Relaxed surfaces of La2Cu2In (P4/mbm)

Miller indices refer to the conventional cell with roughly a = 7.7 Å, c = 3.9 Å. A slab's termination, or an adsorbate's site, needn't be the most stable one. Unless it was free, the lattice is the bulk crystal's, which may come from another functional.

A (201) slab (16 Cu, 8 In and 16 La atoms), relaxed in PBEsol with the first 20 atoms held:
40
Lattice="7.6905 0 0 0 10.9923 0 0 0 25.1738" pbc="T T F"
Cu 6.787 2.151 10.567
Cu 4.749 7.647 10.567
La 5.207 4.659 10.812
La 6.329 10.155 10.812
In 3.845 1.519 11.213
In 0 7.015 11.213
La 1.362 3.874 11.614
La 2.483 9.37 11.614
Cu 0.904 0.886 11.859
Cu 2.942 6.383 11.859
Cu 6.787 4.957 13.315
Cu 4.749 10.453 13.315
La 6.329 1.969 13.56
La 5.207 7.465 13.56
In 3.845 4.325 13.961
In 0 9.821 13.961
La 2.483 1.184 14.361
La 1.362 6.68 14.361
Cu 0.904 3.692 14.606
Cu 2.942 9.188 14.606
Cu 4.898 4.893 8.033
Cu 6.637 10.389 8.033
La 5.148 1.964 8.171
La 6.388 7.46 8.171
In 7.67 4.255 8.56
In 3.865 9.752 8.56
La 1.388 1.18 8.878
Cu 2.85 3.76 8.925
La 2.457 6.676 8.878
Cu 0.995 9.256 8.925
Cu 4.84 2.083 16.249
Cu 6.696 7.579 16.249
La 6.302 4.663 16.296
La 5.233 10.16 16.296
In 0.02 1.588 16.613
In 3.825 7.084 16.613
La 2.543 3.88 17.003
La 1.302 9.376 17.003
Cu 2.792 0.95 17.141
Cu 1.053 6.446 17.141

A (211) slab (40 Cu, 20 In and 40 La atoms), relaxed in PBEsol:
100
Lattice="10.9923 0 0 5.6118 16.3331 0 0 0 28.5766" pbc="T T F"
In 1.463 0.471 8.252
La 15.022 15.615 8.73
La 12.188 7.456 8.756
Cu 12.059 16.022 8.939
Cu 9.264 7.831 8.96
La 9.459 14.604 8.97
La 1.858 3.626 9.114
Cu 4.828 3.918 9.067
La 6.602 6.504 9.089
Cu 7.619 12.077 9.07
La 4.703 11.73 9.193
In 9.76 5.006 9.298
In 12.613 13.19 9.325
Cu 6.494 14.253 9.329
Cu 10.394 2.054 9.455
Cu 3.603 6.007 9.507
La 7.373 2.508 9.58
Cu 13.085 10.332 9.558
La 10.177 10.664 9.593
In 4.111 1.376 10.192
In 7.029 9.595 10.345
Cu 9.063 0.752 11.232
Cu 11.861 8.876 11.246
Cu 7.653 4.865 11.319
La 3.869 8.411 11.25
Cu 10.477 13.047 11.311
La 1.049 0.221 11.4
In 12.448 5.879 11.642
In 15.221 14.017 11.633
La 9.351 7.409 11.725
La 12.172 15.633 11.69
La 4.691 4.489 11.818
La 7.464 12.717 11.802
Cu 9.216 15.157 11.915
Cu 2.129 2.952 12
Cu 6.374 6.973 11.974
Cu 4.935 11.123 12.03
La 10.159 3.411 12.222
La 12.947 11.588 12.255
In 7.084 2.36 13.008
In 9.821 10.527 12.994
La 3.886 1.181 13.814
Cu 0.913 1.697 13.937
La 6.662 9.341 13.851
Cu 3.708 9.828 13.887
Cu 10.458 5.776 13.954
Cu 13.25 13.956 13.954
La 9.402 0.036 14.213
La 12.186 8.226 14.185
In 4.325 6.856 14.288
In 7.13 15.023 14.288
La 7.456 5.486 14.392
La 10.24 13.676 14.364
Cu 9.183 7.937 14.623
Cu 7.736 12.016 14.639
Cu 12.003 16.089 14.622
Cu 4.941 3.885 14.69
La 1.987 4.371 14.726
La 4.763 12.532 14.763
In 9.82 3.186 15.582
In 12.558 11.353 15.569
La 6.694 2.124 16.322
La 9.483 10.301 16.355
Cu 3.714 2.589 16.547
Cu 13.267 6.74 16.603
Cu 6.521 10.76 16.576
Cu 16.038 14.888 16.661
La 1.185 0.996 16.774
La 3.958 9.224 16.759
La 10.29 6.304 16.852
In 7.194 7.834 16.935
La 13.081 14.413 16.887
In 10.032 16.029 16.944
La 7.6 13.492 17.176
Cu 9.164 0.665 17.266
Cu 7.781 4.836 17.33
La 4.78 5.302 17.326
Cu 11.988 8.848 17.257
Cu 10.579 12.96 17.345
In 1.62 4.118 18.231
In 4.538 12.337 18.384
La 9.464 3.049 18.983
Cu 6.556 3.38 19.018
La 12.268 11.204 18.996
Cu 5.046 7.705 19.07
Cu 9.247 11.658 19.121
Cu 7.767 15.793 19.248
In 7.029 0.522 19.252
In 9.881 8.706 19.278
La 3.946 1.982 19.384
Cu 1.03 1.636 19.507
La 13.039 7.209 19.487
Cu 3.821 9.794 19.509
La 6.791 10.086 19.463
Cu 10.377 5.882 19.617
Cu 13.194 14.024 19.638
La 15.794 15.441 19.607
La 7.453 6.256 19.821
La 10.231 14.431 19.846
In 7.186 13.242 20.325

A (110) slab (12 Cu, 6 In and 12 La atoms), relaxed in PBEsol with the first 12 atoms held:
30
Lattice="3.9271 0 0 0 10.876 0 0 0 31.3062" pbc="T T F"
Cu 1.964 8.157 12.61
La 0 2.719 13.258
In 1.964 0 14.051
In 1.964 5.438 14.051
La 0 8.157 14.844
Cu 1.964 2.719 15.492
La 0 0.793 16.77
La 0 4.645 16.77
Cu 1.964 6.879 16.77
Cu 1.964 9.435 16.77
Cu 1.964 2.719 18.048
La 0 8.157 18.696
La 0 8.157 7.937
In 1.964 5.517 8.767
In 1.964 10.797 8.767
La 0 2.719 9.208
Cu 1.964 8.157 10.015
Cu 1.964 1.483 11.186
Cu 1.964 3.955 11.186
La 0 6.222 11.425
La 0 10.092 11.425
In 1.964 5.44 19.449
In 1.964 10.874 19.449
La 0 2.719 20.28
Cu 1.964 8.157 20.91
Cu 1.964 1.51 22.096
Cu 1.964 3.928 22.096
La 0 6.171 22.152
La 0 10.143 22.152
Cu 1.964 8.157 23.327

A (210) slab (24 Cu, 12 In and 24 La atoms), relaxed in PBEsol:
60
Lattice="3.9271 0 0 0 34.393 0 0 0 25.9579" pbc="T T F"
In 1.964 32.523 8.072
Cu 1.964 29.848 8.436
Cu 1.964 8.032 8.464
Cu 1.964 12.356 8.456
Cu 1.964 25.275 8.451
La 0 27.373 8.797
La 0 10.113 8.925
La 0 0.666 9.323
La 0 6.152 9.53
La 0 17.948 9.547
La 0 23.392 9.522
In 1.964 3.385 9.714
In 1.964 20.64 9.727
La 0 13.825 10.224
La 0 30.962 10.282
Cu 1.964 28.652 10.635
Cu 1.964 11.543 10.757
Cu 1.964 33.228 10.84
Cu 1.964 16.044 10.866
In 1.964 25.803 11.216
In 1.964 8.536 11.27
Cu 1.964 1.208 11.601
Cu 1.964 5.496 11.681
Cu 1.964 18.477 11.671
Cu 1.964 22.797 11.691
La 0 3.304 12.473
La 0 20.615 12.488
La 0 10.892 12.898
La 0 28.129 12.868
In 1.964 13.757 12.979
In 1.964 30.954 12.979
La 0 16.623 13.06
La 0 33.779 13.09
La 0 6.9 13.469
La 0 24.21 13.485
Cu 1.964 4.717 14.267
Cu 1.964 9.038 14.287
Cu 1.964 22.018 14.277
Cu 1.964 26.306 14.357
In 1.964 1.712 14.742
In 1.964 18.978 14.688
Cu 1.964 11.47 15.092
Cu 1.964 28.679 15.118
Cu 1.964 15.971 15.201
Cu 1.964 33.256 15.323
La 0 13.69 15.734
La 0 30.945 15.675
In 1.964 6.874 16.23
In 1.964 24.13 16.244
La 0 4.122 16.436
La 0 9.567 16.41
La 0 21.363 16.428
La 0 26.848 16.635
La 0 17.402 17.033
La 0 0.142 17.161
Cu 1.964 2.24 17.506
Cu 1.964 15.158 17.502
Cu 1.964 19.482 17.494
Cu 1.964 32.059 17.522
In 1.964 29.385 17.886

A (211) slab (20 Cu, 10 In and 20 La atoms), relaxed in PBEsol with the first 16 atoms held:
50
Lattice="8.6351 0 0 -3.5719 10.3958 0 0 0 27.7411" pbc="T T F"
In 4.17 5.883 12.159
La 6.276 3.286 12.995
Cu 6.761 0.293 13.071
Cu -0.235 8.005 13.149
La 5.489 8.827 13.372
In 0.746 1.862 13.453
La 1.066 5.293 13.534
Cu 3.365 3.431 13.834
Cu -1.845 6.115 13.757
La 3.85 0.438 13.911
In 2.384 8.237 14.746
La 4.49 5.639 15.582
Cu 4.975 2.647 15.659
Cu -2.021 10.358 15.736
La 7.275 0.785 15.959
In -1.04 4.215 16.04
La -2.351 9.094 7.921
Cu -1.753 6.183 8.109
Cu 3.388 3.272 8.247
La 0.367 4.096 8.247
La 4.666 0.584 8.365
In 0.732 7.57 8.442
Cu 1.838 1.42 8.673
Cu 3.271 8.992 8.707
La 3.902 6.142 8.756
In 5.938 3.522 9.494
La 8.049 0.907 10.402
Cu 5.028 8.325 10.416
Cu 1.563 5.642 10.472
In -0.983 9.859 10.833
La -1.391 6.44 10.866
La 2.841 2.947 11.001
Cu -0.031 3.75 11.13
Cu 5.165 1.054 11.197
La 2.1 8.485 11.403
La -0.648 7.671 16.068
La 2.052 2.796 16.342
Cu 5.033 8.486 16.44
Cu 1.601 5.811 16.498
In 4.157 0.286 17.521
La 2.691 7.988 18.165
Cu 3.247 4.987 18.312
Cu -0.147 2.227 18.404
In 5.823 6.526 18.476
La 5.542 3.153 18.562
Cu 6.768 0.478 18.691
La -2.436 9.959 18.747
Cu -0.277 7.952 18.819
La 0.298 5.022 18.98
In 2.431 2.545 19.495

A (310) slab (20 Cu, 10 In and 20 La atoms), relaxed in PBEsol:
50
Lattice="3.9271 0 0 0 24.3195 0 0 0 26.6566" pbc="T T F"
La 0 14.219 8.047
Cu 1.964 21.756 7.959
La 0 9.992 8.367
Cu 1.964 7.62 8.46
Cu 1.964 2.124 8.607
In 1.964 16.91 8.583
La 0 23.801 8.646
In 1.964 4.861 8.686
La 0 19.723 8.797
Cu 1.964 12.117 9.104
Cu 1.964 14.478 10.179
La 0 6.971 10.496
Cu 1.964 0.561 10.558
La 0 2.905 10.616
Cu 1.964 18.805 10.814
In 1.964 21.86 10.779
In 1.964 9.745 11.059
La 0 16.499 11.312
La 0 12.515 11.413
Cu 1.964 4.936 11.702
La 0 24.002 12.673
Cu 1.964 7.189 12.848
La 0 19.973 12.86
Cu 1.964 17.72 13.204
In 1.964 2.432 13.328
In 1.964 14.592 13.328
Cu 1.964 11.463 13.452
La 0 9.21 13.797
Cu 1.964 21.994 13.808
La 0 5.182 13.984
Cu 1.964 24.248 14.955
La 0 16.668 15.244
La 0 12.684 15.344
In 1.964 19.438 15.598
Cu 1.964 10.379 15.843
In 1.964 7.324 15.878
La 0 1.959 16.041
Cu 1.964 4.303 16.099
La 0 22.212 16.161
Cu 1.964 14.706 16.478
Cu 1.964 17.066 17.553
La 0 9.46 17.86
In 1.964 0.003 17.971
Cu 1.964 2.74 18.049
La 0 5.382 18.011
In 1.964 12.273 18.074
Cu 1.964 21.563 18.197
La 0 19.191 18.29
La 0 14.964 18.609
Cu 1.964 7.428 18.697

A (210) slab (12 Cu, 6 In and 12 La atoms), relaxed in PBEsol with the first 12 atoms held:
30
Lattice="3.9271 0 0 0 17.1965 0 0 0 25.5537" pbc="T T F"
Cu 1.964 15.984 10.855
In 1.964 8.598 11.259
Cu 1.964 1.212 11.663
Cu 1.964 5.563 11.766
La 0 3.332 12.37
La 0 10.927 12.872
In 1.964 13.757 12.979
La 0 16.587 13.086
La 0 6.986 13.588
Cu 1.964 4.755 14.191
Cu 1.964 9.105 14.294
In 1.964 1.72 14.699
In 1.964 15.305 8.083
Cu 1.964 12.622 8.434
Cu 1.964 8.037 8.474
La 0 10.139 8.815
La 0 0.635 9.359
La 0 6.197 9.597
In 1.964 3.399 9.675
La 0 13.733 10.28
Cu 1.964 11.426 10.629
Cu 1.964 11.493 15.114
Cu 1.964 15.972 15.229
La 0 13.697 15.748
In 1.964 6.898 16.296
La 0 4.109 16.354
La 0 9.605 16.449
La 0 0.198 17.08
Cu 1.964 2.286 17.514
Cu 1.964 15.149 17.53

A (221) slab (20 Cu, 10 In and 20 La atoms), relaxed in PBEsol with the first 19 atoms held:
50
Lattice="10.9923 0 0 5.6118 9.4519 0 0 0 26.2322" pbc="T T F"
La 0.837 1.389 11.639
Cu 12.912 4.221 11.572
La 9.924 4.737 11.639
Cu 8.841 1.904 11.706
La 4.428 5.649 12.291
In 3.978 2.264 12.757
Cu 7.416 5.879 12.757
In 12.28 6.99 12.757
Cu 6.151 8.101 12.757
La 9.139 8.331 13.222
Cu 10.106 2.624 13.807
Cu 6.036 0.307 13.941
La 7.118 3.139 13.874
La 14.635 9.244 13.874
La 12.614 4.052 14.526
In 1.172 0.667 14.992
Cu 4.61 4.282 14.992
In 9.474 5.393 14.992
Cu 14.338 6.504 14.992
La 9.982 8.811 7.979
In 1.305 0.836 8.504
In 9.687 5.421 8.504
Cu 6.18 1.798 8.572
Cu 13.003 9.122 8.572
La 9.168 2.09 8.663
Cu 11.622 3.487 9.401
La 3.647 3.028 9.467
Cu 4.727 5.819 9.525
La 12.768 6.316 9.467
La 7.226 7.242 9.985
In 6.87 3.909 10.356
In 15.171 8.638 10.356
Cu 3.387 0.269 10.505
Cu 10.262 7.501 10.505
La 6.35 0.486 11.052
La 6.366 6.752 15.336
Cu 7.314 1.035 16.143
La 4.339 1.534 16.099
La 11.836 7.674 16.099
Cu 8.773 8.123 16.178
La 9.794 2.446 16.771
Cu 1.756 2.698 17.128
In 6.668 3.823 17.121
Cu 11.519 4.858 17.128
In 14.993 8.507 17.121
La 3.57 5.161 17.628
Cu 6.128 6.617 18.133
La 9.006 5.997 18.2
Cu 9.971 8.805 18.204
La 7.063 9.408 18.2

A (111) slab (32 Cu, 16 In and 32 La atoms), relaxed in PBEsol:
80
Lattice="8.6351 0 0 -3.5719 16.8969 0 0 0 28.3748" pbc="T T F"
Cu -1.562 10.24 8.128
Cu -0.019 12.113 8.126
La 7.048 4.768 8.487
La 5.535 13.042 8.483
Cu 4.898 6.511 8.908
Cu 3.258 14.892 8.876
La 6.236 0.901 9.432
La 2.013 6.369 9.391
La 4.476 9.409 9.394
La 0.247 14.811 9.43
In -1.066 7.902 9.475
In 2.373 12.099 9.471
In 4.166 3.644 9.623
In -2.843 16.239 9.614
Cu 1.548 9.25 10.138
Cu 3.349 0.779 10.212
La 1.08 2.592 10.454
La -0.687 11.091 10.636
Cu 6.812 3.305 10.938
Cu -0.188 5.276 10.936
Cu -1.996 13.795 11.048
Cu 5.049 11.788 11.056
La 5.533 6.068 11.587
Cu 3.205 7.894 11.582
La 3.687 14.469 11.593
Cu 1.437 16.346 11.659
In 2.42 4.975 12.433
In 7.679 0.815 12.464
La 0.348 7.746 12.611
In 5.844 9.3 12.556
La 2.738 10.728 12.634
In 0.62 13.493 12.577
La 4.557 2.25 12.684
La -1.409 16.228 12.708
Cu 1.611 2.195 13.341
Cu -0.204 10.669 13.474
La -0.72 4.065 13.693
La -2.491 12.56 13.798
Cu 4.992 4.783 14.18
Cu 6.632 6.814 14.185
Cu 3.201 13.217 14.19
Cu 4.84 15.248 14.194
La 3.688 7.472 14.577
La 1.917 15.967 14.682
Cu 1.4 9.362 14.9
Cu 3.158 0.94 15.034
La 0.212 0.885 15.69
La 2.606 3.803 15.667
La -1.542 9.304 15.741
In 0.577 6.538 15.798
In 3.988 10.731 15.819
La 0.849 12.285 15.764
In 5.725 2.32 15.911
In -1.223 15.057 15.941
Cu -0.24 3.685 16.715
La 6.145 5.563 16.782
Cu -2.008 12.138 16.792
La 4.299 13.964 16.788
Cu 3.192 6.237 17.326
Cu 4.783 8.244 17.319
Cu 1.385 14.755 17.439
Cu 3.02 16.726 17.437
La 1.884 8.941 17.739
La 3.689 0.542 17.921
Cu 1.42 2.356 18.162
Cu -0.351 10.782 18.237
In 4.04 3.793 18.761
In -2.969 16.387 18.752
La 7.168 2.233 18.943
La 0.95 5.22 18.944
In -1.176 7.932 18.904
In 2.263 12.13 18.899
La 5.356 10.622 18.981
La -0.816 13.662 18.984
Cu 6.574 5.139 19.499
Cu 4.934 13.52 19.467
La 4.297 6.989 19.892
La 2.784 15.264 19.888
Cu 1.216 7.918 20.249
Cu 2.758 9.791 20.247

A (320) slab (20 Cu, 10 In and 20 La atoms), relaxed in PBEsol with the first 19 atoms held:
50
Lattice="3.9271 0 0 0 27.7285 0 0 0 26.7361" pbc="T T F"
La 0 8.287 11.584
La 0 0.689 12.028
Cu 1.964 10.478 12.022
Cu 1.964 17.314 12.086
In 1.964 25.596 12.273
Cu 1.964 6.148 12.459
Cu 1.964 12.985 12.523
La 0 22.774 12.517
La 0 15.175 12.961
In 1.964 3.199 13.339
La 0 18.952 13.717
Cu 1.964 0.251 14.219
La 0 11.354 14.161
Cu 1.964 21.143 14.155
In 1.964 8.532 14.406
Cu 1.964 16.813 14.592
La 0 5.71 14.65
Cu 1.964 23.649 14.656
La 0 25.84 15.094
Cu 1.964 23.697 7.983
Cu 1.964 19.397 8.547
La 0 21.531 8.749
In 1.964 9.494 9.243
La 0 25.435 9.494
La 0 17.68 9.863
Cu 1.964 6.858 10.024
Cu 1.964 27.636 9.987
La 0 12.142 10.303
In 1.964 14.919 10.279
Cu 1.964 23.259 10.354
Cu 1.964 2.269 10.521
La 0 4.486 10.83
In 1.964 20.226 11.275
In 1.964 13.907 15.424
La 0 1.866 15.724
Cu 1.964 4.036 16.32
Cu 1.964 10.987 16.351
In 1.964 19.241 16.394
La 0 22.033 16.407
Cu 1.964 6.513 16.819
La 0 16.469 16.808
Cu 1.964 27.445 16.782
La 0 8.791 17.16
In 1.964 24.613 17.509
La 0 12.659 17.977
Cu 1.964 14.782 18.155
La 0 4.743 18.368
In 1.964 2.03 18.494
Cu 1.964 10.482 18.73
La 0 27.035 18.845

A (001) slab (12 Cu, 6 In and 12 La atoms), relaxed in PBEsol with the first 10 atoms held:
30
Lattice="7.6905 0 0 0 7.6905 0 0 0 25.4576" pbc="T T F"
La 2.483 1.362 11.747
La 6.329 2.483 11.747
La 1.362 5.207 11.747
La 5.207 6.329 11.747
In 0 0 13.711
Cu 4.749 0.904 13.711
Cu 0.904 2.942 13.711
In 3.845 3.845 13.711
Cu 6.787 4.749 13.711
Cu 2.942 6.787 13.711
La 2.485 1.36 7.966
La 6.33 2.485 7.966
La 1.36 5.206 7.966
La 5.206 6.33 7.966
In 0 0 9.729
Cu 4.752 0.906 9.738
Cu 0.906 2.939 9.738
In 3.845 3.845 9.729
Cu 6.784 4.752 9.738
Cu 2.939 6.784 9.738
La 2.486 1.359 15.674
La 6.331 2.486 15.674
La 1.359 5.204 15.674
La 5.204 6.331 15.674
In 0 0 17.523
In 3.845 3.845 17.523
Cu 4.756 0.911 17.601
Cu 0.911 2.935 17.601
Cu 6.78 4.756 17.601
Cu 2.935 6.78 17.601

A (301) slab (20 Cu, 10 In and 20 La atoms), relaxed in PBEsol with the first 20 atoms held:
50
Lattice="7.6905 0 0 0 14.0691 0 0 0 26.8133" pbc="T T F"
Cu 2.942 0.235 11.48
La 1.362 11.796 11.73
In 3.845 9.408 11.797
La 6.329 7.019 11.864
Cu 4.749 4.511 12.113
Cu 0.904 8.914 12.553
La 2.483 6.406 12.803
La 5.207 1.629 12.937
In 0 4.017 12.87
Cu 6.787 13.19 13.187
Cu 2.942 3.523 13.627
La 1.362 1.016 13.876
In 3.845 12.696 13.943
La 6.329 10.307 14.01
Cu 4.749 7.8 14.26
Cu 0.904 12.202 14.7
La 2.483 9.694 14.95
In 0 7.306 15.017
La 5.207 4.917 15.084
Cu 6.787 2.409 15.333
Cu 4.953 12.093 8.088
La 2.378 13.88 8.622
La 5.109 9.224 8.735
In 7.609 11.571 8.734
Cu 6.614 6.64 9.103
Cu 2.865 11.148 9.137
La 1.377 8.579 9.586
In 3.857 6.151 9.745
La 6.386 3.754 9.781
Cu 4.787 1.192 10.033
Cu 0.974 5.716 10.212
In 7.612 0.675 10.677
La 2.478 3.173 10.707
La 5.139 12.422 10.838
Cu 6.778 9.875 10.995
Cu 2.933 6.838 15.818
La 1.293 4.291 15.975
In 3.767 1.969 16.136
La 6.323 13.54 16.106
Cu 4.819 10.997 16.601
Cu 0.942 1.452 16.781
La 2.541 12.96 17.032
In 0.012 10.563 17.069
La 5.222 8.135 17.228
Cu 6.71 5.565 17.676
Cu 2.769 10.074 17.711
In 3.764 5.142 18.079
La 1.264 7.49 18.078
La 6.223 2.833 18.191
Cu 1.108 4.62 18.726
